Relaxed point defects in AlIn12P13 (R3)

Each is one defect in a periodic cell, named by the atoms that it adds and removes. Nearby atoms may have rearranged, and its site needn't be the most stable one. Unless it was free, the lattice is the bulk crystal's, which may come from another functional.

One P vacancy (Al2In24P25, charge +3), relaxed in r2SCAN:
51
Lattice="7.4841 4.3209 -6.7793 -7.4841 4.3209 -6.7793 0 8.6419 6.7793" pbc="T T T"
P 0.029 8.604 -11.183
In 1.714 6.964 -10.156
In -2.284 7.933 -10.244
In 0.081 10.812 -10.042
P -2.255 7.978 -7.656
P -5.31 4.902 -7.581
P 5.844 5.889 -7.584
P 1.73 6.961 -7.632
P 0.585 10.994 -7.618
P -0.552 15.123 -7.566
In -4.624 7.282 -7.324
In 3.48 5.295 -6.796
In -0.565 6.28 -6.775
In -1.741 10.312 -6.754
In 1.1 13.366 -6.798
In 2.247 9.258 -6.746
P 1.173 13.298 -4.265
P -3.444 3.275 -4.218
P 3.482 5.32 -4.25
P -0.53 6.473 -4.213
P 6.282 8.376 -4.228
P 2.15 9.277 -4.198
P -1.582 10.217 -4.208
P -2.883 14.24 -4.228
In 1.171 4.687 -3.441
In 3.946 7.665 -3.385
Al 0.015 8.644 -3.354
In 2.862 11.598 -3.408
In -1.098 12.631 -3.387
In -2.508 5.337 -3.198
In -3.87 10.105 -3.24
P 0.018 8.647 -0.985
P 1.117 4.704 -0.86
P 2.875 11.637 -0.869
P -2.904 5.624 -0.77
P 4.082 7.682 -0.842
P -4.027 9.609 -0.817
P -1.165 12.623 -0.841
In 1.77 7.038 -0.064
Al -0.026 0.025 -0.02
In -1.147 3.912 0.017
In -2.227 7.968 -0.031
In 4.618 10.024 0.005
In 0.581 10.952 -0.034
In -3.447 11.968 0.018
P 1.707 6.994 2.495
P -2.312 7.939 2.504
P 0.549 10.996 2.517
In 2.262 9.334 3.376
In -1.701 10.219 3.414
In -0.579 6.359 3.459

One P vacancy (Al2In24P25, charge -3), relaxed in r2SCAN:
51
Lattice="7.4841 4.3209 -6.7793 -7.4841 4.3209 -6.7793 0 8.6419 6.7793" pbc="T T T"
P 0.037 8.8 -11.152
In 1.732 7.087 -10.259
In -2.212 7.997 -10.153
P 0.545 10.998 -7.779
P 1.759 7.011 -7.685
P -5.339 4.869 -7.626
P 5.864 5.908 -7.577
P -2.396 7.91 -7.597
P -0.564 15.077 -7.569
In 3.488 5.335 -6.799
In -0.541 6.368 -6.767
In 2.294 9.381 -6.832
In -1.683 10.224 -6.752
In 1.123 13.273 -6.77
Al 0.001 17.261 -6.769
In -4.674 7.021 -6.277
P 6.225 8.412 -4.251
P -3.415 3.544 -4.172
P 3.476 5.304 -4.243
P -0.422 6.442 -4.206
P 2.178 9.317 -4.233
P -1.719 10.119 -4.16
P 1.118 13.325 -4.211
P -2.873 14.266 -4.209
In -2.991 6.215 -3.705
In -6.585 7.028 -3.733
In 1.176 4.622 -3.351
In 3.969 7.663 -3.386
Al 0.019 8.648 -3.433
In 2.869 11.638 -3.412
In -1.186 12.512 -3.373
In -4.143 9.005 -3.292
P -2.89 5.665 -1.002
P 0.02 8.605 -1.005
P 2.868 11.635 -0.851
P 1.234 4.528 -0.799
P 4.049 7.624 -0.822
P -4.035 9.636 -0.76
P -1.187 12.647 -0.809
In -1.163 4.032 -0.032
In 1.713 6.902 -0.011
In -2.297 7.936 -0.027
In 4.617 9.969 0.012
In 0.536 10.927 -0.038
In -3.519 11.964 0.069
P 1.839 6.781 2.547
P -2.296 8.029 2.538
P 0.593 10.919 2.518
In -0.547 6.372 3.401
In 2.297 9.174 3.39
In -1.756 10.389 3.408

One P vacancy (Al2In24P25, charge +1), loosely relaxed in r2SCAN:
51
Lattice="7.4841 4.3209 -6.7793 -7.4841 4.3209 -6.7793 0 8.6419 6.7793" pbc="T T T"
P -0.027 8.582 -11.174
In 1.725 6.968 -10.208
In 0.255 10.881 -10.197
In -2.334 7.936 -10.13
P 1.756 6.966 -7.663
P 0.592 10.989 -7.703
P 5.849 5.896 -7.589
P -2.316 7.919 -7.56
P -0.553 15.107 -7.597
P -5.295 4.974 -7.492
In 3.49 5.303 -6.782
In 2.304 9.292 -6.804
In -1.711 10.262 -6.807
In 1.117 13.339 -6.83
In -0.518 6.312 -6.731
In -4.538 7.216 -6.355
P -3.459 3.349 -4.25
P 6.268 8.397 -4.312
P 1.152 13.277 -4.283
P 3.452 5.302 -4.226
P -0.529 6.428 -4.156
P 2.188 9.28 -4.236
P -1.562 10.199 -4.237
P -2.875 14.247 -4.212
In -2.982 5.813 -3.596
In 3.976 7.649 -3.385
Al 0.042 8.616 -3.402
In -3.913 9.779 -3.413
In 2.875 11.603 -3.422
In -1.127 12.6 -3.363
In 1.163 4.638 -3.303
P -2.918 5.658 -0.99
P 0.029 8.643 -1.008
P -4.029 9.583 -0.897
P 2.881 11.637 -0.87
P 4.085 7.668 -0.84
P -1.165 12.629 -0.818
P 1.249 4.6 -0.716
In -1.148 3.989 -0.106
In -2.251 7.94 -0.076
In 1.745 7.003 -0.045
In 4.623 10.009 0.01
In 0.578 10.946 -0.024
In -3.495 11.937 -0.023
P 1.756 7.005 2.523
P -2.307 7.981 2.477
P 0.577 10.974 2.539
In -0.564 6.371 3.406
In -1.721 10.298 3.403
In 2.302 9.354 3.493
Al -0.005 8.649 6.758

One P vacancy (Al2In24P25, charge -1), loosely relaxed in r2SCAN:
51
Lattice="7.4841 4.3209 -6.7793 -7.4841 4.3209 -6.7793 0 8.6419 6.7793" pbc="T T T"
P 0.136 8.879 -11.132
In 1.684 7.032 -10.223
In -2.149 8.063 -10.199
In 0.797 11.398 -10.199
P 1.791 6.99 -7.666
P -5.272 4.912 -7.568
P 5.877 5.905 -7.581
P -2.221 7.935 -7.644
P 0.53 11.009 -7.632
P -0.541 15.135 -7.569
Al -7.447 4.358 -6.752
In 3.508 5.314 -6.789
In 2.31 9.352 -6.817
In -0.469 6.311 -6.741
In -1.731 10.25 -6.711
In 1.099 13.319 -6.732
In -4.328 7.033 -6.422
P -3.454 3.282 -4.252
P 6.236 8.439 -4.287
P 3.486 5.319 -4.228
P -0.461 6.388 -4.162
P 2.129 9.293 -4.23
P 1.047 13.291 -4.192
P -2.826 14.322 -4.206
P -1.875 10.05 -4.136
In -2.98 5.809 -3.874
In 3.971 7.682 -3.38
Al -0.053 8.623 -3.422
In -4.441 9.278 -3.395
In 2.82 11.623 -3.415
In -1.255 12.479 -3.361
In 1.22 4.612 -3.267
P -2.917 5.653 -1.12
P 0.016 8.614 -1.009
P -4.077 9.563 -0.859
P 2.878 11.635 -0.857
P 4.068 7.661 -0.82
P -1.179 12.617 -0.806
P 1.324 4.512 -0.673
In -1.142 4.027 -0.084
In -2.296 7.911 -0.106
In 1.732 6.958 -0.023
In 4.641 10.005 0.015
In 0.564 10.925 -0.025
In -3.503 11.873 -0.018
P 1.731 7.02 2.533
P -2.367 7.995 2.465
P 0.583 10.964 2.542
In -0.608 6.423 3.395
In 2.338 9.346 3.435
In -1.72 10.282 3.41

One P vacancy (Al2In24P25, charge +2, atomic moments summing to 0.4 μB), relaxed in r2SCAN:
51
Lattice="7.4841 4.3209 -6.7793 -7.4841 4.3209 -6.7793 0 8.6419 6.7793" pbc="T T T"
P 0.013 8.605 -11.179
In 1.712 6.963 -10.181
In -2.297 7.953 -10.202
In 0.266 10.872 -10.134
P 0.591 10.993 -7.65
P -5.311 4.922 -7.556
P 5.849 5.891 -7.581
P 1.739 6.969 -7.645
P -2.273 7.962 -7.625
P -0.548 15.108 -7.581
In -4.617 7.278 -6.987
In 3.483 5.303 -6.79
In -0.547 6.296 -6.755
In 2.261 9.278 -6.752
In -1.722 10.296 -6.776
In 1.113 13.348 -6.796
P 6.295 8.38 -4.258
P 1.152 13.282 -4.258
P -3.457 3.305 -4.237
P 3.463 5.317 -4.241
P -0.524 6.459 -4.191
P 2.177 9.272 -4.198
P -1.584 10.203 -4.219
P -2.874 14.257 -4.221
In 1.158 4.663 -3.394
In 3.981 7.651 -3.378
Al 0.028 8.639 -3.376
In 2.867 11.601 -3.408
In -1.132 12.606 -3.374
In -2.731 5.553 -3.338
In -3.917 9.841 -3.345
P 0.014 8.651 -0.994
P 2.877 11.638 -0.863
P 1.144 4.687 -0.825
P -2.914 5.638 -0.826
P 4.081 7.675 -0.835
P -4.029 9.594 -0.849
P -1.169 12.63 -0.828
In -1.158 3.943 -0.028
In 1.753 7.036 -0.049
In -2.243 7.962 -0.033
In 4.625 10.019 0.006
In 0.576 10.952 -0.029
In -3.47 11.948 -0.008
Al 7.464 12.97 -0.018
P 1.739 6.987 2.509
P -2.31 7.97 2.508
P 0.566 10.979 2.527
In -0.567 6.368 3.428
In 2.292 9.331 3.416
In -1.708 10.269 3.417

One P vacancy (Al2In24P25, charge -2, atomic moments summing to 0.5 μB), relaxed in r2SCAN:
51
Lattice="7.4841 4.3209 -6.7793 -7.4841 4.3209 -6.7793 0 8.6419 6.7793" pbc="T T T"
P 0.091 8.838 -11.144
In 1.715 7.058 -10.242
In -2.178 8.028 -10.176
P 1.775 7.002 -7.674
P 0.529 11.001 -7.712
P -5.303 4.89 -7.594
P 5.871 5.909 -7.581
P -2.319 7.92 -7.622
P -0.55 15.109 -7.566
Al -7.465 4.333 -6.761
In 3.499 5.326 -6.793
In -0.508 6.341 -6.757
In 2.298 9.369 -6.825
In 1.109 13.293 -6.754
In -1.712 10.235 -6.731
In -4.51 7.046 -6.358
P 6.224 8.431 -4.27
P -3.43 3.434 -4.209
P 3.484 5.31 -4.234
P -0.443 6.415 -4.188
P 2.154 9.307 -4.231
P 1.085 13.309 -4.204
P -2.848 14.291 -4.208
P -1.793 10.078 -4.147
In -3.004 6.048 -3.781
In -6.646 7.047 -3.572
In 3.967 7.673 -3.381
Al -0.013 8.631 -3.427
In -4.284 9.094 -3.359
In 2.848 11.631 -3.415
In -1.218 12.492 -3.367
In 1.198 4.618 -3.312
P -2.906 5.665 -1.053
P 0.018 8.61 -1.004
P 2.873 11.636 -0.854
P 4.056 7.644 -0.818
P -4.058 9.594 -0.816
P -1.181 12.63 -0.807
P 1.271 4.526 -0.74
In -1.157 4.031 -0.058
In -2.297 7.927 -0.063
In 1.721 6.932 -0.012
In 4.63 9.989 0.013
In 0.552 10.926 -0.029
In -3.507 11.914 0.028
P 1.801 6.879 2.547
P -2.326 8.016 2.505
P 0.596 10.937 2.533
In -0.571 6.398 3.4
In 2.321 9.248 3.414
In -1.738 10.343 3.407

One P vacancy (Al2In24P25, charge -4, atomic moments summing to 0.5 μB), relaxed in r2SCAN:
51
Lattice="7.4841 4.3209 -6.7793 -7.4841 4.3209 -6.7793 0 8.6419 6.7793" pbc="T T T"
P 0.035 8.752 -11.168
In 1.753 7.082 -10.255
In -2.208 7.986 -10.178
P 1.758 7.01 -7.674
P 0.551 10.982 -7.735
P -5.319 4.93 -7.602
P 5.878 5.897 -7.574
P -2.377 7.937 -7.63
P -0.558 15.076 -7.581
In 3.497 5.338 -6.795
In -0.557 6.385 -6.757
In 2.302 9.374 -6.796
In 1.148 13.278 -6.792
In -1.677 10.232 -6.731
In -4.641 7.152 -6.233
P -3.393 3.492 -4.179
P 3.466 5.304 -4.24
P -0.513 6.46 -4.2
P 6.308 8.32 -4.199
P 2.179 9.288 -4.202
P 1.139 13.333 -4.226
P -2.887 14.257 -4.208
P -1.688 10.158 -4.149
In -6.452 6.912 -3.677
In -3.139 6.164 -3.647
In -4.152 9.034 -3.467
In 1.125 4.676 -3.376
In 4.008 7.655 -3.382
Al 0.002 8.649 -3.433
In 2.862 11.625 -3.415
In -1.161 12.536 -3.376
P -0.001 8.621 -1.011
P -2.876 5.628 -0.946
P -4.039 9.648 -0.856
P 1.217 4.558 -0.831
P 4.043 7.622 -0.812
P 2.868 11.636 -0.85
P -1.188 12.661 -0.811
In -2.33 7.944 -0.053
In -1.139 4.016 0.018
In 1.688 6.922 -0.019
In 4.622 9.966 0.015
In 0.529 10.936 -0.037
Al -7.46 12.937 0.005
In -3.533 11.955 0.057
P 1.791 6.851 2.532
P -2.303 7.996 2.524
P 0.581 10.948 2.52
In -0.556 6.328 3.384
In 2.27 9.201 3.413
In -1.753 10.349 3.407

One Al vacancy (AlIn24P26, charge -3), relaxed in r2SCAN:
51
Lattice="7.4841 4.3209 -6.7793 -7.4841 4.3209 -6.7793 0 8.6419 6.7793" pbc="T T T"
P -0.003 8.641 -11.313
In 1.646 7.095 -10.211
In -2.164 7.98 -10.212
In 0.509 10.835 -10.209
P -5.446 4.908 -7.552
P 1.741 6.966 -7.633
P -2.323 7.973 -7.633
P 0.582 10.987 -7.631
P 5.964 5.783 -7.541
P -0.505 15.235 -7.548
In 3.587 5.355 -6.84
In -0.568 6.343 -6.76
In -4.639 7.174 -6.843
In 2.273 9.295 -6.759
In -1.704 10.275 -6.756
In 1.044 13.387 -6.842
P -3.447 3.33 -4.253
P 3.468 5.281 -4.255
P -4.648 7.315 -4.258
P 6.325 8.307 -4.254
P 1.174 13.329 -4.258
P -2.872 14.28 -4.256
P -0.552 6.447 -4.177
P 2.181 9.26 -4.176
P -1.622 10.215 -4.173
In 1.149 4.656 -3.402
In -2.901 5.668 -3.394
In 4.024 7.612 -3.39
Al 0.002 8.637 -3.388
In -4.026 9.629 -3.402
In 2.871 11.628 -3.401
In -1.122 12.633 -3.391
P -0.001 8.64 -0.989
P 1.132 4.629 -0.846
P -2.884 5.642 -0.829
P 4.042 7.638 -0.826
P -4.05 9.665 -0.847
P 2.909 11.634 -0.844
P -1.149 12.64 -0.827
In 4.747 9.996 -0.054
In -1.199 3.848 -0.049
In 1.712 6.965 -0.018
In -2.308 7.99 -0.02
In 0.591 10.957 -0.019
In -3.547 12.066 -0.049
P 1.719 6.997 2.534
P -2.282 7.973 2.532
P 0.56 10.951 2.535
In -0.577 6.283 3.514
In 2.327 9.318 3.508
In -1.753 10.309 3.518

One Al vacancy (AlIn24P26, charge -2, atomic moments summing to 0.5 μB), loosely relaxed in r2SCAN:
51
Lattice="7.4841 4.3209 -6.7793 -7.4841 4.3209 -6.7793 0 8.6419 6.7793" pbc="T T T"
P -0.015 8.627 -11.308
In 1.644 7.101 -10.196
In -2.172 8.003 -10.183
In 0.501 10.831 -10.213
P -5.44 4.85 -7.577
P 1.728 6.979 -7.627
P -2.364 7.951 -7.615
P 0.55 10.983 -7.636
P -0.497 15.116 -7.611
P 5.978 5.772 -7.54
In 3.589 5.39 -6.833
In -0.577 6.344 -6.752
In -4.694 7.168 -6.819
In 2.269 9.306 -6.758
In 1.124 13.347 -6.792
In -1.729 10.267 -6.745
P 3.477 5.298 -4.251
P -3.455 3.327 -4.246
P -0.553 6.445 -4.175
P -4.658 7.294 -4.249
P 6.331 8.313 -4.246
P 2.179 9.268 -4.179
P -1.626 10.207 -4.172
P 1.173 13.331 -4.229
P -2.864 14.298 -4.217
In 1.156 4.664 -3.411
In -2.893 5.659 -3.394
In 4.021 7.632 -3.396
Al 0.004 8.633 -3.39
In -4.023 9.613 -3.412
In 2.877 11.623 -3.398
In -1.127 12.619 -3.388
P 0.007 8.646 -0.993
P 1.136 4.638 -0.854
P -4.022 9.643 -0.857
P -2.885 5.63 -0.831
P 4.076 7.679 -0.832
P 2.898 11.674 -0.843
P -1.157 12.646 -0.829
In -1.192 3.855 -0.05
In 1.734 6.989 -0.044
In -2.286 7.97 -0.027
In 4.682 10.054 0.01
In 0.583 10.962 -0.017
In -3.529 12.028 -0.034
P 1.75 6.999 2.503
P -2.29 7.997 2.525
P 0.561 10.96 2.533
In -0.555 6.325 3.41
In 2.312 9.316 3.479
In -1.75 10.326 3.52

One In vacancy (Al2In23P26, charge -3), relaxed in r2SCAN:
51
Lattice="7.4841 4.3209 -6.7793 -7.4841 4.3209 -6.7793 0 8.6419 6.7793" pbc="T T T"
P 0.009 8.657 -11.175
In 0.457 11.06 -10.266
In 1.738 7.032 -10.19
In -2.279 8 -10.211
P 0.573 10.956 -7.673
P -5.334 4.951 -7.563
P 1.777 6.993 -7.629
P -2.319 7.955 -7.643
P -0.538 15.08 -7.585
P 5.944 6.049 -7.494
Al 7.403 4.346 -6.818
In 3.624 5.34 -6.824
In -4.735 7.379 -6.842
In 2.411 9.359 -6.808
In -1.712 10.285 -6.77
In 1.129 13.302 -6.816
In -0.536 6.358 -6.729
P 6.295 8.352 -4.506
P 3.445 5.334 -4.254
P -4.625 7.302 -4.266
P -3.389 3.345 -4.183
P -0.548 6.448 -4.166
P 2.185 9.25 -4.207
P -1.621 10.206 -4.185
P 1.167 13.307 -4.245
P -2.893 14.27 -4.21
In 4.123 7.681 -3.419
Al 0.019 8.633 -3.386
In -4.031 9.625 -3.419
In 2.892 11.585 -3.417
In -1.134 12.602 -3.376
In 1.161 4.695 -3.27
In -2.88 5.708 -3.238
P -0.013 8.629 -0.99
P -4.018 9.646 -0.852
P 2.867 11.649 -0.852
P 0.878 4.59 -0.772
P 4.039 7.651 -0.832
P -1.168 12.658 -0.811
P -2.69 5.457 -0.738
In 1.694 6.869 -0.099
In -2.326 7.851 -0.083
In 4.625 9.99 -0.004
In 0.557 10.925 -0.013
In -3.504 11.986 0.044
P 1.709 6.976 2.5
P -2.288 7.974 2.498
P 0.555 10.996 2.543
In -0.616 6.212 3.38
In 2.247 9.289 3.423
In -1.707 10.247 3.554

One In vacancy (Al2In23P26, charge -2, atomic moments summing to 0.5 μB), loosely relaxed in r2SCAN:
51
Lattice="7.4841 4.3209 -6.7793 -7.4841 4.3209 -6.7793 0 8.6419 6.7793" pbc="T T T"
P 0.014 8.664 -11.141
In 1.744 7.027 -10.185
In -2.279 7.984 -10.203
In 0.462 11.068 -10.241
P 0.566 10.973 -7.657
P -5.296 4.943 -7.572
P 5.907 5.852 -7.596
P 1.76 7.041 -7.626
P -2.32 7.963 -7.642
P -0.57 15.082 -7.591
In 3.523 5.383 -6.761
In -4.715 7.357 -6.83
In 2.42 9.399 -6.795
In -1.718 10.289 -6.763
In 1.129 13.316 -6.815
Al 0.021 17.261 -6.762
In -0.545 6.364 -6.724
P 6.284 8.33 -4.49
P -4.63 7.301 -4.262
P -3.399 3.379 -4.192
P 3.456 5.349 -4.212
P -0.541 6.458 -4.167
P 2.193 9.265 -4.199
P -1.621 10.203 -4.184
P 1.164 13.317 -4.246
P -2.895 14.264 -4.207
In 4.114 7.702 -3.385
Al 0.026 8.644 -3.388
In -4.025 9.62 -3.421
In 2.888 11.603 -3.427
In -1.133 12.596 -3.382
In 1.151 4.695 -3.291
In -2.871 5.735 -3.234
P -0.005 8.64 -0.991
P -4.021 9.648 -0.856
P 2.901 11.674 -0.86
P 0.873 4.532 -0.795
P 3.995 7.628 -0.811
P -1.155 12.666 -0.818
P -2.673 5.467 -0.737
In 1.64 6.86 -0.073
In -2.325 7.871 -0.091
In 4.604 9.974 0.008
In 0.577 10.95 -0.035
In -3.477 11.975 0.035
P 1.698 6.959 2.51
P -2.28 7.97 2.5
P 0.588 11.002 2.514
In -0.618 6.201 3.375
In 2.251 9.275 3.413
In -1.697 10.289 3.417

One interstitial P atom (Al2In24P27, charge +1), loosely relaxed in r2SCAN:
53
Lattice="7.4841 4.3209 -6.7793 -7.4841 4.3209 -6.7793 0 8.6419 6.7793" pbc="T T T"
P -0.022 8.652 -11.179
In 0.463 11.021 -10.337
In 1.694 7.025 -10.18
In -2.283 7.976 -10.169
P 5.927 5.466 -7.786
P 0.376 11.049 -7.754
P 1.74 7.039 -7.63
P -2.235 7.975 -7.617
P -5.289 4.951 -7.541
P -0.555 14.979 -7.527
In 3.561 5.47 -6.767
In 2.019 9.413 -6.756
In 1.128 13.262 -6.77
Al 0.087 17.104 -6.77
In -0.525 6.33 -6.704
In -4.473 7.234 -6.722
In -1.825 10.323 -6.716
P 4.937 8.467 -6.085
P -3.44 3.36 -4.164
P 3.516 5.375 -4.23
P -4.61 7.319 -4.172
P 6.104 8.524 -4.182
P 2.077 9.326 -4.165
P -1.668 10.24 -4.161
P 1.117 13.326 -4.23
P -2.905 14.29 -4.169
P -0.549 6.458 -4.125
In 1.205 4.703 -3.486
Al -0.058 8.67 -3.356
In -4.032 9.67 -3.374
In -2.84 5.661 -3.272
In 2.795 11.642 -3.345
In -1.164 12.62 -3.349
In 3.847 7.695 -3.227
P -0.04 8.683 -0.967
P 1.403 4.674 -0.912
P -4.079 9.706 -0.83
P 2.888 11.736 -0.809
P -1.163 12.669 -0.797
P -3.086 5.807 -0.664
P 3.934 7.705 -0.708
In -0.585 3.342 -0.505
In -2.313 8.12 0.001
In 0.59 10.991 -0.035
In 1.604 7.046 0.061
In 4.576 10.048 0.065
In -3.465 12.008 0.054
P -2.385 7.97 2.506
P 0.576 10.997 2.519
P 1.686 7.009 2.586
In -1.729 10.255 3.267
In -0.609 6.471 3.5
In 2.271 9.332 3.455

One interstitial P atom (Al2In24P27, charge +3), relaxed in r2SCAN:
53
Lattice="7.4841 4.3209 -6.7793 -7.4841 4.3209 -6.7793 0 8.6419 6.7793" pbc="T T T"
P -0.024 8.568 -11.165
In 1.718 6.972 -10.184
In -2.289 7.893 -10.198
In 0.501 10.784 -10.108
P -2.263 7.945 -7.652
P -5.331 4.84 -7.593
P 5.828 5.844 -7.591
P 1.747 6.981 -7.642
P 0.545 10.98 -7.612
P -0.548 15.096 -7.517
In -4.527 7.136 -6.921
Al 7.465 4.32 -6.76
In 3.454 5.297 -6.796
In 2.243 9.294 -6.759
In 1.131 13.316 -6.79
In -0.528 6.317 -6.737
In -1.724 10.25 -6.741
P -4.74 7.396 -4.319
P 6.489 8.399 -4.314
P 1.153 13.303 -4.254
P -3.459 3.363 -4.221
P 3.506 5.3 -4.231
P -0.532 6.481 -4.164
P 2.206 9.29 -4.207
P -1.547 10.222 -4.198
P -2.901 14.192 -4.218
In 1.162 4.703 -3.466
In -2.834 5.668 -3.401
In 3.966 7.654 -3.401
Al 0.05 8.657 -3.387
In 2.841 11.627 -3.396
In -1.105 12.602 -3.353
In -3.823 9.649 -3.303
P -0.018 8.707 -1.007
P -2.953 5.677 -0.865
P 4.154 7.683 -0.868
P 2.873 11.63 -0.855
P -4.024 9.611 -0.811
P -1.175 12.661 -0.809
P 1.159 4.667 -0.686
In 1.79 7.18 -0.183
In -1.315 3.914 -0.146
In -2.252 7.962 -0.027
In 4.615 10.023 0.026
In 0.565 10.999 -0.025
In -3.457 11.935 0.02
P 1.138 4.697 1.666
P 1.712 6.825 2.437
P -2.343 8.029 2.507
P 0.562 10.976 2.548
In 2.276 9.335 3.432
In -1.745 10.326 3.411
In -0.679 6.478 3.537

One interstitial P atom (Al2In24P27, charge -1), loosely relaxed in r2SCAN:
53
Lattice="7.4841 4.3209 -6.7793 -7.4841 4.3209 -6.7793 0 8.6419 6.7793" pbc="T T T"
P -0.012 8.67 -11.15
In 1.717 7.01 -10.237
In -2.283 7.988 -10.186
In 0.556 10.959 -10.196
P 5.481 5.099 -7.879
P 1.683 7.028 -7.672
P -2.345 7.993 -7.63
P 0.596 10.959 -7.633
P -5.152 4.88 -7.535
P -0.379 15.127 -7.488
Al -7.386 4.432 -6.751
In -0.6 6.369 -6.756
In -4.704 7.291 -6.802
In 1.213 13.281 -6.801
In 3.289 5.306 -6.739
In 2.285 9.304 -6.735
In -1.688 10.284 -6.735
P -3.424 3.315 -4.26
P 3.413 5.324 -4.196
P -0.549 6.458 -4.187
P -4.613 7.311 -4.244
P 2.181 9.255 -4.18
P -1.598 10.219 -4.171
P 1.209 13.283 -4.243
P -2.852 14.275 -4.189
P 6.313 8.401 -4.057
In -2.856 5.646 -3.424
Al 0.016 8.638 -3.383
In -3.983 9.637 -3.413
In 2.904 11.585 -3.384
In -1.088 12.609 -3.369
In 1.084 4.668 -3.31
In 3.986 7.65 -3.321
P 0.047 8.639 -1.001
P -0.382 2.251 -0.868
P -2.902 5.596 -0.876
P -3.95 9.603 -0.871
P 1.273 4.891 -0.786
P 4.187 7.76 -0.78
P 2.876 11.568 -0.836
P -1.061 12.648 -0.82
In -2.237 7.902 -0.137
In 1.875 7.167 0.019
In 4.769 10.106 0.04
In 0.606 10.916 0.019
In -3.353 11.92 -0.04
In -1.034 4.314 0.229
P -2.295 7.834 2.384
P 1.774 7.023 2.562
P 0.535 10.957 2.571
In -1.817 10.16 3.275
In -0.523 6.403 3.531
In 2.304 9.331 3.482

One interstitial P atom (Al2In24P27, charge -3), relaxed in r2SCAN:
53
Lattice="7.4841 4.3209 -6.7793 -7.4841 4.3209 -6.7793 0 8.6419 6.7793" pbc="T T T"
P -0.022 8.643 -11.163
In 1.717 6.973 -10.257
In -2.346 7.978 -10.259
In 0.583 10.968 -10.247
P 1.733 6.994 -7.704
P -2.321 7.96 -7.707
P 0.561 10.984 -7.693
P -5.348 4.972 -7.606
P 5.846 5.852 -7.595
P -0.503 15.104 -7.596
In -0.582 6.269 -6.852
Al 7.478 4.319 -6.774
In 3.452 5.294 -6.812
In -4.645 7.315 -6.81
In 2.338 9.335 -6.848
In -1.774 10.314 -6.848
In 1.174 13.316 -6.804
P -3.403 3.203 -4.254
P 3.492 5.443 -4.252
P -0.598 6.506 -4.326
P -4.528 7.154 -4.251
P 2.172 9.238 -4.316
P -1.601 10.232 -4.318
P -3.022 14.295 -4.257
P 6.399 8.406 -4.236
P 0.99 13.301 -4.249
P 0.548 2.797 -4.033
P -5.337 11.034 -3.989
P 4.855 12.082 -4.038
Al -0.005 8.667 -3.646
In -2.782 5.515 -3.411
In 4.066 7.772 -3.413
In -1.316 12.604 -3.412
In 2.568 11.546 -3.293
In 1.176 5.032 -3.249
In -3.748 9.343 -3.234
P 0.01 8.638 -1.365
P -2.802 5.623 -0.855
P 4.01 7.715 -0.855
P -1.206 12.576 -0.857
P 1.187 4.821 -0.716
P -3.898 9.5 -0.701
P 2.724 11.599 -0.746
In -1.103 3.917 -0.016
In 4.634 10.05 -0.041
In -3.541 11.947 -0.041
In 1.676 7.177 0.217
In -2.042 7.923 0.173
In 0.435 10.785 0.169
P 0.082 8.624 1.714
In -0.391 6.469 3.343
In 2.065 9.333 3.327
In -1.633 10.107 3.33

One interstitial P atom (Al2In24P27, charge +2, atomic moments summing to 0.5 μB), loosely relaxed in r2SCAN:
53
Lattice="7.4841 4.3209 -6.7793 -7.4841 4.3209 -6.7793 0 8.6419 6.7793" pbc="T T T"
Al 0.025 8.623 -13.512
P 0.006 8.597 -11.141
In 1.742 6.974 -10.188
In -2.266 7.925 -10.185
In 0.593 10.86 -10.164
P -5.304 4.874 -7.565
P 5.844 5.78 -7.6
P 1.752 6.966 -7.64
P -2.282 7.943 -7.643
P 0.563 10.965 -7.638
P -0.52 15.073 -7.47
In 3.458 5.281 -6.788
In -4.56 7.197 -6.813
In 2.257 9.287 -6.767
In 1.173 13.276 -6.776
In -0.539 6.322 -6.741
In -1.697 10.24 -6.743
P -4.615 7.304 -4.263
P 6.435 8.358 -4.282
P -3.425 3.331 -4.21
P 3.507 5.31 -4.229
P -0.54 6.476 -4.177
P 2.18 9.291 -4.209
P -1.594 10.221 -4.194
P 1.151 13.297 -4.238
P -2.896 14.219 -4.191
In 1.151 4.724 -3.466
In -2.853 5.673 -3.416
In 3.962 7.673 -3.418
Al 0.017 8.657 -3.407
In -3.913 9.597 -3.365
In 2.839 11.617 -3.389
In -1.117 12.589 -3.353
P -0.015 8.693 -1.018
P -2.925 5.626 -0.864
P 4.184 7.687 -0.879
P 1.163 4.657 -0.768
P -4.004 9.596 -0.834
P 2.878 11.609 -0.845
P -1.171 12.654 -0.809
In -1.312 3.85 -0.169
In 1.822 7.189 -0.205
In -2.246 7.922 -0.039
In 0.559 10.983 -0.021
In -3.458 11.92 0.027
In 4.627 10.014 0.054
P 0.768 5.045 1.506
P 1.73 6.907 2.465
P -2.337 7.99 2.505
P 0.57 10.99 2.547
In -1.728 10.291 3.399
In 2.273 9.358 3.456
In -0.681 6.473 3.593
